Relaxed structures: P63/mcm Zr5Al3C(10-10) on Fm-3m CoSi2(111)

3 cells of Zr5Al3C(10-10) on 11 of CoSi2(111), with [1-213] along [2-31]; the film is strained by −0.8% and −3.3% in the plane and +1.5% along its normal. The learned potential PET-MAD placed the film on the substrate, for up to three pairs of terminations. DFT then relaxed up to 6 Å on each side of the interface, with the rest of the substrate held and the rest of the film rigid, and the same atoms of each slab alone.

The interface (36 Al, 12 C, 44 Co, 88 Si and 60 Zr atoms), relaxed in r2SCAN+rVV10:
240
Lattice="-1.8766 9.7513 0 -13.1365 -3.2504 0 0 0 38.4" pbc="T T F"
Si -13.142 -1.083 6.659
Si -9.389 -1.083 6.659
Si -5.635 -1.082 6.659
Si -11.265 2.168 6.659
Si -7.512 2.168 6.659
Si -3.759 2.168 6.659
Si -13.142 5.418 6.659
Si -9.389 5.418 6.659
Si -5.635 5.418 6.659
Si -1.882 5.418 6.659
Si -3.759 8.669 6.659
Co -11.264 -0.002 7.276
Co -7.511 -0.002 7.276
Co -3.757 -0.002 7.276
Co -0.004 -0.002 7.276
Co -13.141 3.249 7.276
Co -9.387 3.248 7.276
Co -5.634 3.248 7.276
Co -1.881 3.248 7.276
Co -11.264 6.499 7.276
Co -7.511 6.499 7.276
Co -3.757 6.499 7.276
Si -11.264 -2.167 8.053
Si -13.14 1.083 8.053
Si -9.387 1.083 8.053
Si -5.634 1.083 8.053
Si -1.881 1.083 8.053
Si -11.264 4.333 8.053
Si -7.51 4.334 8.053
Si -3.757 4.333 8.053
Si -9.387 7.584 8.053
Si -5.634 7.584 8.053
Si -1.881 7.584 8.053
Si -11.263 0.002 9.577
Si -7.509 0.001 9.577
Si -3.756 0.002 9.577
Si -0.003 0.001 9.577
Si -13.139 3.252 9.577
Si -9.386 3.252 9.577
Si -5.633 3.252 9.577
Si -1.88 3.252 9.577
Si -11.263 6.502 9.577
Si -7.509 6.502 9.577
Si -3.756 6.502 9.577
Co -11.266 -2.167 10.35
Co -13.143 1.084 10.35
Co -9.39 1.084 10.35
Co -5.636 1.084 10.35
Co -1.883 1.084 10.35
Co -11.266 4.334 10.35
Co -7.513 4.334 10.35
Co -3.76 4.334 10.35
Co -9.39 7.585 10.35
Co -5.636 7.585 10.35
Co -1.883 7.585 10.35
Si -13.14 -1.083 11.117
Si -9.387 -1.083 11.117
Si -5.633 -1.083 11.117
Si -11.263 2.168 11.117
Si -7.51 2.168 11.117
Si -3.757 2.168 11.117
Si -13.14 5.418 11.117
Si -9.387 5.418 11.117
Si -5.633 5.418 11.117
Si -1.88 5.418 11.117
Si -3.757 8.669 11.117
Si -11.254 -2.186 12.644
Si -13.147 1.081 12.645
Si -9.397 1.066 12.636
Si -5.603 1.087 12.637
Si -11.245 4.285 12.642
Si -7.478 4.347 12.642
Si -9.389 7.601 12.639
Si -5.616 7.576 12.628
Si -1.857 1.071 12.653
Si -3.726 4.305 12.657
Si -1.867 7.544 12.65
Co -7.497 2.168 13.348
Co -5.59 -1.061 13.403
Co -3.726 2.13 13.449
Co -13.091 5.374 13.406
Co -9.384 5.416 13.371
Co -5.572 5.427 13.427
Co -3.759 8.63 13.437
Co -13.112 -1.061 13.454
Co -9.414 -1.086 13.459
Co -11.265 2.123 13.459
Co -1.875 5.396 13.502
Si -14.993 6.479 14.043
Si -7.495 0.004 14.074
Si -9.368 3.247 14.116
Si -5.617 3.25 14.137
Si -7.489 6.516 14.068
Si -13.124 3.206 14.221
Si -1.875 3.239 14.233
Si -11.233 6.504 14.187
Si -11.248 -0.006 14.269
Si -3.725 -0.024 14.255
Si -3.72 6.493 14.266
Si -7.515 2.149 15.586
Si -13.066 5.337 15.64
Si -9.353 5.458 15.607
Si -9.382 -1.062 15.744
Si -5.583 -1.071 15.675
Si -13.116 -1.037 15.722
Si -11.223 2.08 15.734
Si -3.781 2.13 15.707
Si -5.574 5.455 15.694
Si -3.743 8.602 15.702
Si -1.895 5.386 15.805
Co -7.495 -0.001 16.319
Co -14.925 6.459 16.261
Co -7.488 6.54 16.314
Co -9.329 3.235 16.395
Co -5.675 3.237 16.424
Co -1.957 3.142 16.613
Co -13.113 3.206 16.595
Co -11.172 6.504 16.564
Co -3.725 -0.046 16.78
Co -3.709 6.536 16.779
Si -11.277 -2.271 16.909
Co -11.267 0.022 16.88
Si -11.166 4.285 16.912
Si -7.533 4.424 16.902
Si -1.725 0.933 16.964
Si -5.685 1.07 16.985
Si -3.926 4.34 17.204
Si -9.298 7.63 17.238
Si -13.288 1.051 17.308
Si -9.269 1.142 17.281
Si -5.759 7.464 17.327
Si -1.752 7.677 17.255
Al -7.212 0.101 18.7
Al -11.884 2.586 18.703
Al -7.547 6.178 18.728
Al -3.834 8.169 18.676
Al -10.44 -1.389 18.885
Al -2.267 3.865 18.892
Zr -12.475 5.401 18.914
Zr -7.308 2.899 18.998
Zr -12.936 -2.983 19.103
Zr -4.643 2.321 19.083
Zr -9.675 4.369 19.148
Zr -2.298 1.108 19.479
Zr -4.677 5.674 19.901
Zr -1.535 6.395 19.938
Zr -6.515 8.482 20.02
Zr -12.864 0.255 20.066
Zr -9.677 0.905 20.104
Zr -9.783 7.704 20.135
Al -5.76 3.451 21.507
Al -13.767 5.307 21.548
Al -10.86 5.585 21.531
C -3.166 6.017 21.548
Zr -6.849 0.626 21.593
C -13.802 1.691 21.616
Zr -11.836 2.836 21.586
Al -8.695 3.101 21.58
Zr -7.625 5.887 21.601
C -5.668 7.065 21.589
Zr -3.716 8.275 21.599
Zr -10.78 -1.67 21.679
C -8.805 -0.529 21.705
C -11.302 0.593 21.705
Al -3.905 0.956 21.661
Al -0.615 1.327 21.675
Zr -2.619 3.757 21.653
C -8.166 8.134 21.659
Zr -4.787 5.666 23.193
Zr -1.57 6.344 23.204
Zr -7.922 -1.942 23.28
Zr -12.926 0.281 23.283
Zr -9.677 0.912 23.29
Zr -6.562 8.466 23.254
Zr -4.745 2.212 23.998
Zr -9.749 4.379 23.998
Zr -14.753 6.546 23.998
Zr -2.241 1.122 24.079
Zr -7.245 3.289 24.079
Zr -12.25 5.456 24.079
Al -10.707 -1.451 24.525
Al -6.907 0.446 24.526
Al -11.911 2.614 24.526
Al -2.575 3.967 24.525
Al -7.58 6.134 24.525
Al -3.779 8.031 24.526
Al -13.478 -1.173 25.991
Al -4.14 0.18 25.993
Al -9.144 2.347 25.993
Al -5.346 4.244 25.991
Al -14.149 4.514 25.993
Al -10.351 6.411 25.991
Zr -8.813 -0.496 26.436
Zr -13.817 1.671 26.436
Zr -5.685 7.088 26.436
Zr -11.309 0.581 26.517
Zr -3.178 5.998 26.517
Zr -8.182 8.165 26.517
Zr -1.362 -0.283 27.243
Zr -6.367 1.884 27.243
Zr -3.116 2.537 27.247
Zr -11.371 4.051 27.243
Zr -8.12 4.704 27.247
Zr -13.125 6.871 27.247
Zr -13.382 -0.959 28.886
Al -10.273 -0.708 28.922
Al -7.34 -0.293 28.916
Zr -4.23 -0.045 28.886
C -2.239 1.125 28.86
Al -12.345 1.874 28.916
Zr -9.235 2.122 28.886
C -4.744 2.208 28.859
C -7.244 3.292 28.86
Zr -14.239 4.289 28.886
C -9.748 4.375 28.859
Zr -5.25 4.458 28.886
Al -2.141 4.709 28.922
C -12.248 5.459 28.86
C -14.752 6.542 28.859
Zr -10.254 6.625 28.886
Al -7.145 6.876 28.922
Al -4.213 7.291 28.916
Zr -1.36 -0.287 30.465
Zr -6.365 1.88 30.465
Zr -3.118 2.531 30.466
Zr -11.369 4.047 30.465
Zr -8.122 4.698 30.466
Zr -13.126 6.865 30.466
Zr -11.315 0.581 31.245
Zr -3.183 5.999 31.245
Zr -8.188 8.166 31.245
Zr -8.791 -0.497 31.414
Zr -13.795 1.67 31.414
Zr -5.663 7.087 31.414
Al -13.504 -1.205 31.801
Al -4.132 0.208 31.803
Al -9.136 2.375 31.803
Al -5.372 4.213 31.801
Al -14.141 4.542 31.803
Al -10.376 6.38 31.801

The strained slab of P63/mcm Zr5Al3C(10-10) alone (36 Al, 12 C and 60 Zr atoms), relaxed in r2SCAN+rVV10:
108
Lattice="-1.8766 9.7513 0 -13.1365 -3.2504 0 0 0 26.88" pbc="T T F"
Al -10.697 -1.473 6.874
Al -6.865 0.36 6.873
Al -11.87 2.527 6.873
Al -2.565 3.944 6.874
Al -7.57 6.112 6.874
Al -3.737 7.944 6.873
Zr -2.211 1.069 7.222
Zr -7.215 3.236 7.222
Zr -12.22 5.403 7.222
Zr -4.715 2.151 7.481
Zr -9.719 4.317 7.481
Zr -14.723 6.484 7.482
Zr -12.912 0.202 8.207
Zr -9.652 0.852 8.207
Zr -4.78 5.619 8.207
Zr -1.52 6.269 8.207
Zr -9.784 7.786 8.207
Zr -6.524 8.436 8.207
Zr -10.784 -1.718 9.817
C -8.78 -0.557 9.801
C -11.282 0.527 9.801
Zr -6.776 0.605 9.817
Al -3.642 0.825 9.77
Al -0.782 1.312 9.769
C -13.784 1.61 9.801
Zr -11.78 2.772 9.817
Al -8.646 2.992 9.77
Al -5.786 3.479 9.769
Zr -2.652 3.699 9.817
Al -13.65 5.159 9.77
Al -10.79 5.646 9.769
Zr -7.656 5.866 9.817
C -3.15 5.944 9.801
C -5.652 7.028 9.801
C -8.154 8.111 9.801
Zr -3.648 8.189 9.817
Zr -7.905 -1.955 11.436
Zr -12.909 0.212 11.436
Zr -9.654 0.841 11.437
Zr -4.777 5.63 11.436
Zr -1.522 6.258 11.437
Zr -6.526 8.425 11.437
Zr -4.715 2.155 12.18
Zr -9.72 4.322 12.18
Zr -14.724 6.489 12.18
Zr -2.211 1.065 12.261
Zr -7.216 3.232 12.261
Zr -12.22 5.399 12.261
Al -10.678 -1.507 12.707
Al -6.877 0.39 12.707
Al -11.882 2.557 12.707
Al -2.546 3.91 12.707
Al -7.55 6.077 12.707
Al -3.749 7.974 12.707
Al -13.449 -1.23 14.172
Al -4.11 0.124 14.175
Al -9.115 2.291 14.175
Al -5.317 4.188 14.172
Al -14.119 4.457 14.175
Al -10.321 6.355 14.172
Zr -8.783 -0.552 14.617
Zr -13.788 1.615 14.617
Zr -5.655 7.032 14.617
Zr -11.28 0.525 14.699
Zr -3.148 5.942 14.699
Zr -8.152 8.109 14.699
Zr -6.337 1.827 15.425
Zr -3.086 2.481 15.429
Zr -11.341 3.994 15.425
Zr -8.091 4.648 15.429
Zr -13.095 6.815 15.429
Zr -3.209 9.411 15.425
C -2.21 1.069 17.042
C -4.714 2.151 17.041
C -7.214 3.236 17.042
C -9.718 4.318 17.041
C -12.219 5.403 17.042
C -14.723 6.485 17.041
Zr -13.353 -1.016 17.068
Al -10.244 -0.765 17.104
Al -7.311 -0.35 17.098
Zr -4.201 -0.101 17.068
Al -12.315 1.817 17.098
Zr -9.205 2.065 17.068
Zr -14.21 4.232 17.068
Zr -5.221 4.402 17.068
Al -2.112 4.653 17.104
Zr -10.225 6.569 17.068
Al -7.116 6.819 17.104
Al -4.183 7.234 17.098
Zr -6.335 1.823 18.646
Zr -3.088 2.475 18.648
Zr -11.34 3.99 18.646
Zr -8.092 4.642 18.648
Zr -13.097 6.809 18.648
Zr -3.208 9.408 18.646
Zr -11.286 0.525 19.427
Zr -3.154 5.942 19.427
Zr -8.158 8.109 19.427
Zr -8.761 -0.554 19.596
Zr -13.765 1.613 19.596
Zr -5.633 7.031 19.596
Al -13.475 -1.261 19.983
Al -4.103 0.151 19.985
Al -9.107 2.318 19.985
Al -5.343 4.156 19.983
Al -14.111 4.485 19.985
Al -10.347 6.323 19.983
